Relaxed structures: Fm-3m KF(100) on Pnma LaBO3(101)

4 cells of KF(100) on 1 of LaBO3(101), with [001] along [010]; the film is strained by −3.2% and −4.5% in the plane and +1.5% along its normal. The learned potential PET-MAD placed the film on the substrate, for up to three pairs of terminations. DFT then relaxed up to 6 Å on each side of the interface, with the rest of the substrate held and the rest of the film rigid, and the same atoms of each slab alone.

The interface (16 B, 28 F, 28 K, 16 La and 48 O atoms), relaxed in r2SCAN+rVV10:
136
Lattice="5.1083 0 0 0 10.0764 0 0 0 50.4" pbc="T T F"
O 2.606 9.908 7.006
O 5.049 9.9 7.001
B 3.83 0.333 7.344
La 1.274 1.937 7.47
O 0.097 4.09 7.806
O 2.449 4.072 7.833
O 3.836 1.513 8.098
B 1.275 4.732 8.065
La 1.276 8.255 8.119
O 1.282 5.943 8.738
O 3.832 7.54 8.673
La 3.829 5.213 9.496
B 3.832 8.566 9.574
O 1.279 1.774 9.757
O 2.65 9.143 9.983
O 5.015 9.141 9.981
B 1.279 2.987 10.43
La 3.833 1.369 10.52
O 0.093 3.537 10.823
O 2.465 3.531 10.836
O 2.644 6.494 11.652
O 5.018 6.494 11.651
La 1.278 8.622 12.008
B 3.831 7.037 12.08
O 0.091 0.855 12.495
O 2.463 0.855 12.495
La 1.277 4.754 12.794
O 3.831 8.205 12.798
B 1.277 1.437 12.877
O 3.831 4.145 13.488
O 1.277 2.506 13.735
B 3.831 5.214 14.346
La 3.831 1.897 14.429
O 1.277 8.523 14.424
O 2.645 5.797 14.728
O 5.018 5.797 14.728
B 1.277 9.69 15.143
La 3.831 8.074 15.231
O 0.091 0.17 15.564
O 2.463 0.17 15.564
O 2.645 3.136 16.405
O 5.018 3.136 16.405
La 1.277 5.308 16.737
B 3.831 3.692 16.825
O 0.091 7.585 17.24
O 2.463 7.585 17.24
La 1.277 1.408 17.539
O 3.831 4.859 17.544
B 1.277 8.168 17.622
O 3.831 0.799 18.233
O 1.277 9.237 18.48
B 3.831 1.868 19.091
O 1.277 5.177 19.17
La 3.831 8.628 19.174
O 2.645 2.451 19.474
O 5.018 2.451 19.474
B 1.277 6.341 19.915
La 3.831 4.757 19.964
O 0.088 6.886 20.334
O 2.464 6.886 20.337
O 2.641 9.844 21.159
O 5.021 9.844 21.157
B 3.831 0.333 21.523
La 1.277 1.958 21.45
O 0.099 4.245 21.99
O 2.454 4.243 21.99
O 3.832 1.557 22.16
B 1.277 4.809 22.413
La 1.277 8.16 22.461
O 3.832 7.465 23.125
O 1.277 5.825 23.343
O 1.278 1.726 23.939
La 3.831 5.17 23.871
B 3.831 8.604 23.908
O 2.655 9.21 24.249
O 5.007 9.213 24.246
La 3.831 1.332 24.501
B 1.277 2.931 24.648
O 0.063 3.46 24.975
O 2.49 3.462 24.977
F 3.832 5.856 26.209
K 1.278 5.488 26.719
F 3.831 0.823 26.893
K 3.83 8.25 26.99
K 1.277 0.487 27.135
K 3.83 3.397 27.39
F 1.276 8.005 27.424
F 1.275 3.014 27.641
F 1.279 0.578 29.92
K 3.833 0.667 29.897
F 1.278 5.626 29.938
K 1.278 8.139 29.947
F 3.832 8.225 29.863
F 3.831 3.203 30.033
K 3.832 5.721 30.008
K 1.277 3.115 30.084
K 1.279 0.633 32.659
F 3.833 0.633 32.659
F 1.279 3.153 32.659
K 3.833 3.153 32.659
K 1.279 5.672 32.659
F 3.833 5.672 32.659
F 1.279 8.191 32.659
K 3.833 8.191 32.659
F 1.279 0.633 35.337
K 3.833 0.633 35.337
K 1.279 3.153 35.337
F 3.833 3.153 35.337
F 1.279 5.672 35.337
K 3.833 5.672 35.337
K 1.279 8.191 35.337
F 3.833 8.191 35.337
K 1.279 0.633 38.016
F 3.833 0.633 38.016
F 1.279 3.153 38.016
K 3.833 3.153 38.016
K 1.279 5.672 38.016
F 3.833 5.672 38.016
F 1.279 8.191 38.016
K 3.833 8.191 38.016
F 1.286 0.641 40.703
K 3.841 0.64 40.698
K 1.287 3.159 40.698
F 3.84 3.16 40.703
F 1.286 5.679 40.703
K 3.841 5.678 40.698
K 1.287 8.197 40.698
F 3.84 8.199 40.703
K 1.278 0.633 43.383
F 3.832 0.633 43.36
F 1.277 3.152 43.36
K 3.832 3.152 43.383
K 1.278 5.671 43.383
F 3.832 5.671 43.36
F 1.277 8.191 43.36
K 3.832 8.19 43.383

The strained slab of Fm-3m KF(100) alone (28 F and 28 K atoms), relaxed in r2SCAN+rVV10:
56
Lattice="5.1083 0 0 0 10.0764 0 0 0 30.24" pbc="T T F"
K 1.274 0.638 7.082
F 3.825 0.642 7.097
F 1.275 3.158 7.096
K 3.829 3.16 7.065
K 1.287 5.681 7.073
F 3.843 5.682 7.089
F 1.274 8.201 7.103
K 3.83 8.202 7.073
F 1.278 0.641 9.769
K 3.834 0.642 9.771
K 1.279 3.16 9.772
F 3.831 3.162 9.757
F 1.285 5.678 9.765
K 3.84 5.679 9.77
K 1.278 8.194 9.773
F 3.831 8.2 9.764
K 1.282 0.637 12.451
F 3.836 0.637 12.451
F 1.282 3.157 12.451
K 3.836 3.157 12.451
K 1.282 5.676 12.451
F 3.836 5.676 12.451
F 1.282 8.195 12.451
K 3.836 8.195 12.451
F 1.282 0.637 15.129
K 3.836 0.637 15.129
K 1.282 3.157 15.129
F 3.836 3.157 15.129
F 1.282 5.676 15.129
K 3.836 5.676 15.129
K 1.282 8.195 15.129
F 3.836 8.195 15.129
K 1.282 0.637 17.808
F 3.836 0.637 17.808
F 1.282 3.157 17.808
K 3.836 3.157 17.808
K 1.282 5.676 17.808
F 3.836 5.676 17.808
F 1.282 8.195 17.808
K 3.836 8.195 17.808
F 1.289 0.645 20.495
K 3.845 0.644 20.49
K 1.29 3.163 20.49
F 3.843 3.164 20.495
F 1.289 5.684 20.495
K 3.845 5.682 20.49
K 1.29 8.201 20.49
F 3.843 8.203 20.495
K 1.281 0.637 23.175
F 3.835 0.637 23.152
F 1.281 3.156 23.152
K 3.836 3.156 23.175
K 1.281 5.675 23.175
F 3.835 5.675 23.152
F 1.281 8.195 23.152
K 3.836 8.194 23.175
